Relaxed crystal structures

Ru2Pt (I4/mmm), relaxed in r2SCAN+rVV10:
{"group": "I4/mmm", "cell": {"a": 2.694, "c": 11.55}, "sites": [["Ru", "4e", 0, 0, 0.3251], ["Pt", "2a", 0, 0, 0]]}

PtGe2 (Pnnm), relaxed in r2SCAN+rVV10:
{"group": "Pnnm", "cell": {"a": 5.755, "b": 6.214, "c": 2.935}, "sites": [["Pt", "2a", 0, 0, 0], ["Ge", "4g", 0.1669, 0.3728, 0]]}

Ru2Pt (P63/mmc), relaxed in r2SCAN+rVV10:
{"group": "P6_3/mmc", "cell": {"a": 2.723, "c": 13.096}, "sites": [["Pt", "2c", "1/3", "2/3", 0.25], ["Ru", "4f", "1/3", "2/3", 0.577]]}
